Relaxed structures: Cu9In4 with Sb on 6 of 16 In sites

The cell and atoms relaxed within their starting symmetry. The learned potential PET-MAD chose the sites of any additives.

The crystal (Cu36In10Sb6), relaxed in r2SCAN:
52
Lattice="9.1897 0.0585 0.0925 0.0583 9.2284 0.0737 0.0945 0.0743 9.1836" pbc="T T T"
Cu 9.118 5.975 0.195
Cu 6.066 6.518 0.324
Cu 3.444 3.048 0.38
Sb 1.461 1.464 1.305
Cu 4.673 4.842 1.511
Sb 7.879 8.05 1.524
Cu 7.825 1.631 1.587
Cu 1.519 7.761 1.558
In 7.293 4.38 1.714
In 1.973 5.038 1.711
Sb 5.102 1.74 2.024
In 4.297 7.684 2.016
Cu 0.259 3.315 2.821
Cu 8.996 6.045 2.943
Cu 3.129 3.123 3.098
Cu 0.131 0.085 3.24
Cu 6.224 6.284 3.156
Cu 2.813 0.259 3.318
Cu 6.461 9.121 3.505
Cu 5.56 3.778 3.782
Cu 3.779 5.572 3.791
In 1.674 7.318 4.297
Sb 7.706 2.017 4.48
Cu 1.465 4.635 4.585
Cu 4.572 1.42 4.696
Cu 7.909 4.682 4.737
Cu 4.657 7.885 4.669
In 1.733 1.999 5.014
In 7.655 7.331 5.088
Cu 5.544 5.541 5.531
Cu 3.755 3.79 5.558
Cu 6.422 0.271 6.046
Cu 2.922 9.021 6.034
Cu 9.303 9.305 6.019
Cu 6.173 3.18 6.24
Cu 3.081 6.21 6.214
Cu 0.343 5.932 6.371
Cu 9.12 3.357 6.559
In 5.083 7.535 7.276
Sb 4.328 1.706 7.381
In 7.361 5.071 7.641
Cu 1.51 1.514 7.706
In 2.029 4.318 7.708
Cu 7.823 7.837 7.789
Cu 4.705 4.741 7.888
Sb 1.41 7.853 7.865
In 7.984 1.341 7.986
Cu 6.152 2.977 9.005
Cu 3.398 6.488 9.066
Cu 5.945 9.242 9.115
Cu 9.153 3.402 9.219
Cu 3.331 9.117 9.158
